Relaxed point defects in MgNb2O4 (Pbcn)

Each is one defect in a periodic cell, named by the atoms that it adds and removes. Nearby atoms may have rearranged, and its site needn't be the most stable one. Unless it was free, the lattice is the bulk crystal's, which may come from another functional.

One Nb vacancy (Mg16Nb31O64, net moment 1.4 μB), relaxed in PBEsol:
111
Lattice="0 11.5581 0 0 -5.779 10.0405 10.6603 11.5581 -10.0405" pbc="T T T"
Mg 10.614 12.466 -8.836
Mg 10.655 18.222 -8.783
O 9.251 13.696 -7.984
O 9.28 19.454 -7.963
O 9.332 10.895 -7.947
O 9.332 16.678 -7.921
Nb 8.032 9.387 -7.117
Nb 7.979 12.276 -7.127
Nb 8.007 15.169 -7.121
Nb 7.945 18.071 -7.121
Mg 10.648 16.433 -6.273
O 9.303 9.433 -5.468
O 6.744 12.314 -5.453
O 9.275 15.202 -5.466
O 6.742 9.4 -5.407
O 9.38 12.237 -5.432
O 6.648 15.097 -5.412
O 9.338 17.996 -5.421
O 6.71 18.065 -5.427
Nb 8.014 7.957 -4.62
Nb 8.026 10.838 -4.609
Nb 8.038 13.72 -4.61
Nb 7.988 16.602 -4.603
Mg 5.37 9.566 -3.884
Mg 10.654 18.246 -3.775
Mg 5.378 15.241 -3.71
O 9.272 7.904 -2.952
O 6.741 10.794 -2.963
O 9.296 13.675 -2.955
O 6.648 8.006 -2.921
O 9.367 10.886 -2.901
O 6.659 13.768 -2.902
O 6.727 16.562 -2.949
O 9.359 16.674 -2.909
O 4.018 3.546 -2.091
O 3.94 6.543 -2.103
Nb 7.973 6.498 -2.105
O 4.004 9.351 -2.086
Nb 8.019 9.388 -2.105
O 3.96 12.328 -2.063
Nb 7.998 12.272 -2.104
Nb 8.031 15.16 -2.098
Mg 5.334 7.794 -1.279
Mg 10.658 10.667 -1.271
Mg 10.653 16.436 -1.274
Mg 5.352 13.55 -1.199
O 6.707 6.543 -0.453
Nb 2.655 3.616 -0.398
O 9.332 6.442 -0.409
Nb 2.698 6.494 -0.421
O 6.633 9.336 -0.403
Nb 2.64 9.376 -0.412
O 9.268 9.423 -0.437
O 9.364 12.206 -0.398
Nb 2.676 12.282 -0.426
O 6.74 12.313 -0.44
O 6.655 15.094 -0.398
O 9.279 15.218 -0.439
O 1.314 10.87 0.346
O 1.391 2.142 0.418
O 3.99 2.213 0.426
O 1.315 5.119 0.387
Nb 7.958 5.052 0.409
O 1.395 7.896 0.438
Nb 7.997 7.948 0.404
O 4.012 8.006 0.406
O 3.905 10.797 0.443
Nb 7.975 10.834 0.413
Nb 8.043 13.725 0.409
O 3.939 4.995 0.472
Mg 5.321 9.566 1.26
Mg 5.327 3.67 1.434
Nb 2.592 2.122 2.107
Nb 2.657 5.037 2.108
O 6.721 5.008 2.082
Nb 2.639 7.965 2.111
O 6.629 8.006 2.115
O 6.703 10.796 2.071
Nb 2.636 10.885 2.058
O 6.724 13.787 2.051
O 1.224 0.641 2.714
O 3.802 0.698 2.899
O 3.901 3.552 2.915
O 1.306 6.448 2.91
O 3.927 6.543 2.944
O 3.994 9.365 2.93
O 1.371 3.619 2.982
O 1.408 9.471 2.989
Mg 0.051 -0.803 3.775
Mg 5.343 7.749 3.762
Mg 4.746 0.762 4.591
Nb 2.681 6.501 4.597
Nb 2.654 3.591 4.653
Nb 2.653 9.407 4.663
O 1.383 -0.733 5.448
O 3.928 5.04 5.44
O 1.329 5.122 5.422
O 4.006 7.985 5.415
O 4.038 -0.852 5.514
O 1.448 2.215 5.518
O 4.037 2.339 5.548
O 1.417 7.918 5.459
Mg 0.093 0.913 6.194
Nb 2.704 -0.743 7.094
Nb 2.648 2.216 7.1
Nb 2.701 5.072 7.122
Nb 2.66 7.942 7.128
O 1.344 0.652 7.894
O 1.316 6.448 7.918
O 1.422 -2.122 7.968
O 1.407 3.656 7.968
